Relaxed surfaces of Ba2CaMoO6 (Fm-3m)

Miller indices refer to the conventional cell with roughly a = 8.4 Å. A slab's termination, or an adsorbate's site, needn't be the most stable one. Unless it was free, the lattice is the bulk crystal's, which may come from another functional.

A (100) slab (6 Ba, 3 Ca, 3 Mo and 18 O atoms), relaxed in r2SCAN with the first 10 atoms held:
30
Lattice="5.9332 0 0 0 5.9332 0 0 0 26.4665" pbc="T T F"
O 2.967 2.967 12.095
Ba 2.967 0 12.273
Ba 0 2.967 12.273
O 0 0 12.451
Mo 0 0 14.371
O 1.357 1.357 14.371
O 4.576 1.357 14.371
Ca 2.967 2.967 14.371
O 1.357 4.576 14.371
O 4.576 4.576 14.371
O 0 0 7.886
Ba 2.967 0 8.237
Ba 0 2.967 8.237
O 2.967 2.967 8.241
Ca 0 0 10.101
O 1.61 1.61 10.172
O 4.323 1.61 10.172
Mo 2.967 2.967 10.158
O 1.61 4.323 10.172
O 4.323 4.323 10.172
O 0 0 16.344
Ba 2.967 0 16.543
Ba 0 2.967 16.543
O 2.967 2.967 16.537
Mo 2.967 2.967 18.335
O 1.648 1.648 18.542
O 4.285 1.648 18.542
O 1.648 4.285 18.542
O 4.285 4.285 18.542
Ca 0 0 18.713

A (110) slab (8 Ba, 4 Ca, 4 Mo and 24 O atoms), relaxed in r2SCAN:
40
Lattice="5.9332 0 0 0 8.3908 0 0 0 27.4148" pbc="T T F"
O 1.524 0 8.081
O 4.409 0 8.081
Mo 2.967 0 9.123
Ca 2.967 4.195 9.309
O 2.967 1.941 9.356
O 2.967 6.45 9.356
Ba 0 1.826 9.466
Ba 0 6.565 9.466
O 1.301 4.195 10.676
O 4.632 4.195 10.676
O 1.596 0 10.752
O 4.337 0 10.752
Ba 2.967 2.005 12.133
Ba 2.967 6.385 12.133
O 0 2.28 12.179
Mo 0 4.195 12.155
O 0 6.111 12.179
Ca 0 0 12.352
O 1.393 4.195 13.415
O 4.54 4.195 13.415
O 1.573 0 14
O 4.36 0 14
Ca 2.967 4.195 15.063
O 2.967 1.915 15.236
O 2.967 6.475 15.236
Mo 2.967 0 15.26
Ba 0 2.19 15.281
Ba 0 6.201 15.281
O 1.666 0 16.739
O 4.268 0 16.739
O 1.37 4.195 16.662
O 4.563 4.195 16.662
Ba 2.967 2.37 17.949
Ba 2.967 6.021 17.949
Ca 0 0 18.106
O 0 2.254 18.059
O 0 6.136 18.059
Mo 0 4.195 18.292
O 1.442 4.195 19.334
O 4.491 4.195 19.334

A (210) slab (12 Ba, 6 Ca, 6 Mo and 36 O atoms), relaxed in r2SCAN:
60
Lattice="8.3908 0 0 -4.1954 9.3812 0 0 0 27.0575" pbc="T T F"
O 3.934 4.023 8.177
Ba 2.375 8.77 8.16
O 2.262 6.002 8.595
O -0.285 1.333 8.872
O -2.389 5.496 8.926
Ca -0.05 5.765 8.911
O 4.422 0.747 9
Mo 4.11 5.571 9.068
O 4.263 7.454 9.327
Ba 1.98 2.575 9.597
Ba 6.264 2.784 9.815
O -0.043 7.585 10.058
O 0.122 4.406 10.645
Mo 4.198 0.029 10.672
Ca -4.124 9.37 10.672
O 2.331 0.164 10.8
O 3.933 5.041 10.768
O 1.973 9.221 10.817
O 4.345 1.777 11.476
Ba -2.046 6.623 11.7
Ba 1.994 6.67 11.746
O -0.058 1.957 11.913
O 6.472 3.895 12.411
O -0.024 8.65 12.53
Mo 0 3.734 12.55
O 1.896 3.697 12.611
Ca 4.189 3.734 12.613
O 4.328 8.141 12.71
O 0.02 5.567 13.192
Ba 6.233 0.926 13.496
Ba 2.158 0.95 13.561
O 4.175 5.69 13.865
O -0.133 3.117 14.347
Ca 0.006 7.524 14.444
O 2.299 7.561 14.446
O 4.219 2.607 14.527
Mo 4.195 7.523 14.507
O -2.276 7.363 14.647
O -4.137 9.3 15.144
Ba 2.201 4.588 15.312
Ba 6.241 4.635 15.357
O 4.046 0.099 15.581
O 2.222 2.036 16.241
O 6.06 1.712 16.258
O 0.263 6.216 16.29
Mo 4.193 1.847 16.385
Ca -0.071 1.888 16.385
O 4.073 6.852 16.413
O 4.238 3.672 17
Ba -2.068 8.473 17.243
Ba 2.215 8.683 17.46
O -0.067 3.803 17.731
Mo 0.085 5.686 17.989
O 3.969 1.129 18.058
Ca 4.245 5.492 18.146
O -1.806 5.761 18.131
O 0.285 0.543 18.185
O 1.934 5.255 18.463
Ba 1.82 2.487 18.898
O 0.262 7.235 18.88

A (111) slab (12 Ba, 6 Ca, 6 Mo and 36 O atoms), relaxed in r2SCAN:
60
Lattice="5.9332 0 0 0 10.2766 0 0 0 30.3334" pbc="T T F"
Ca 0 10.241 8.074
O 0 8.369 9.049
O 2.967 3.153 9.092
O 1.591 0.786 9.17
O 4.342 0.786 9.17
Ba 0 3.584 9.333
O 1.379 6.005 9.35
O 4.554 6.005 9.35
Ba 2.967 8.463 9.439
Mo 2.967 1.746 10.216
Mo 0 6.817 10.231
O 1.585 2.53 11.304
O 4.348 2.53 11.304
O 1.343 7.738 11.395
O 4.591 7.738 11.395
O 2.967 0.176 11.458
Ba 2.967 5.156 11.474
O 0 5.31 11.518
Ba 0 10.234 11.57
Ca 0 3.404 12.782
Ca 2.967 8.556 12.785
O 0 1.421 13.876
Ba 2.967 1.699 13.915
O 2.967 6.553 13.876
Ba 0 6.835 13.882
O 1.611 4.215 14.156
O 4.323 4.215 14.156
O 1.36 9.369 14.164
O 4.573 9.369 14.164
Mo 0 0 15.167
Mo 2.967 5.138 15.167
O 1.36 0.908 16.17
O 4.573 0.908 16.17
O 1.611 6.062 16.177
O 4.323 6.062 16.177
Ba 2.967 8.578 16.418
Ba 0 3.441 16.451
O 2.967 3.724 16.457
O 0 8.856 16.457
Ca 2.967 1.721 17.548
Ca 0 6.873 17.552
Ba 0 0.043 18.763
O 0 4.967 18.815
O 1.343 2.539 18.939
O 4.591 2.539 18.939
Ba 2.967 5.12 18.86
O 2.967 10.1 18.876
O 1.585 7.747 19.03
O 4.348 7.747 19.03
Mo 0 3.46 20.102
Mo 2.967 8.531 20.117
Ba 2.967 1.813 20.895
O 1.379 4.271 20.983
O 4.554 4.271 20.983
Ba 0 6.693 21
O 2.967 7.123 21.242
O 1.591 9.491 21.163
O 4.342 9.491 21.163
O 0 1.908 21.284
Ca 0 0.035 22.26

A (100) slab (10 Ba, 5 Ca, 5 Mo and 30 O atoms), relaxed in r2SCAN with the first 20 atoms held:
50
Lattice="5.9332 0 0 0 5.9332 0 0 0 34.8573" pbc="T T F"
Mo 0 0 14.371
O 1.357 1.357 14.371
O 4.576 1.357 14.371
Ca 2.967 2.967 14.371
O 1.357 4.576 14.371
O 4.576 4.576 14.371
O 0 0 16.291
Ba 2.967 0 16.469
Ba 0 2.967 16.469
O 2.967 2.967 16.647
Ca 0 0 18.566
O 1.609 1.609 18.566
O 4.324 1.609 18.566
Mo 2.967 2.967 18.566
O 1.609 4.324 18.566
O 4.324 4.324 18.566
O 2.967 2.967 20.486
Ba 2.967 0 20.664
Ba 0 2.967 20.664
O 0 0 20.842
O 0 0 7.892
Ba 2.967 0 8.246
Ba 0 2.967 8.246
O 2.967 2.967 8.244
Ca 0 0 10.106
O 1.61 1.61 10.18
O 4.323 1.61 10.18
Mo 2.967 2.967 10.159
O 1.61 4.323 10.18
O 4.323 4.323 10.18
O 2.967 2.967 12.094
Ba 2.967 0 12.305
Ba 0 2.967 12.305
O 0 0 12.458
Ca 2.967 2.967 22.68
Mo 0 0 22.79
O 1.355 1.355 22.769
O 4.578 1.355 22.769
O 1.355 4.578 22.769
O 4.578 4.578 22.769
O 0 0 24.738
Ba 2.967 0 24.915
Ba 0 2.967 24.915
O 2.967 2.967 24.883
Mo 2.967 2.967 26.68
O 1.648 1.648 26.899
O 4.285 1.648 26.899
O 1.648 4.285 26.899
O 4.285 4.285 26.899
Ca 0 0 27.096

A (110) slab (12 Ba, 6 Ca, 6 Mo and 36 O atoms), relaxed in r2SCAN with the first 24 atoms held:
60
Lattice="5.9332 0 0 0 8.3908 0 0 0 33.348" pbc="T T F"
O 1.357 4.195 13.582
O 4.576 4.195 13.582
O 1.609 0 13.833
O 4.324 0 13.833
Mo 2.967 0 15.191
O 2.967 1.92 15.191
Ba 0 2.098 15.191
Ca 2.967 4.195 15.191
Ba 0 6.293 15.191
O 2.967 6.471 15.191
O 1.609 0 16.548
O 4.324 0 16.548
O 1.357 4.195 16.8
O 4.576 4.195 16.8
Ca 0 0 18.157
Ba 2.967 2.098 18.157
O 0 2.276 18.157
Mo 0 4.195 18.157
O 0 6.115 18.157
Ba 2.967 6.293 18.157
O 1.357 4.195 19.515
O 4.576 4.195 19.515
O 1.609 0 19.766
O 4.324 0 19.766
O 1.522 0 8.041
O 4.411 0 8.041
Mo 2.967 0 9.079
O 2.967 1.945 9.328
O 2.967 6.446 9.328
Ca 2.967 4.195 9.394
Ba 0 1.825 9.453
Ba 0 6.565 9.453
O 1.587 0 10.691
O 4.346 0 10.691
O 1.324 4.195 10.801
O 4.609 4.195 10.801
Ba 2.967 1.985 12.164
O 0 2.285 12.236
O 0 6.106 12.236
Ba 2.967 6.406 12.164
Ca 0 0 12.278
Mo 0 4.195 12.255
Mo 2.967 0 21.093
O 2.967 1.911 21.112
Ca 2.967 4.195 21.07
O 2.967 6.48 21.112
Ba 0 2.211 21.184
Ba 0 6.18 21.184
O 1.643 0 22.547
O 4.29 0 22.547
O 1.379 4.195 22.657
O 4.554 4.195 22.657
Ba 2.967 2.37 23.895
Ba 2.967 6.021 23.895
Ca 0 0 23.954
O 0 2.25 24.02
O 0 6.14 24.02
Mo 0 4.195 24.269
O 1.444 4.195 25.307
O 4.489 4.195 25.307
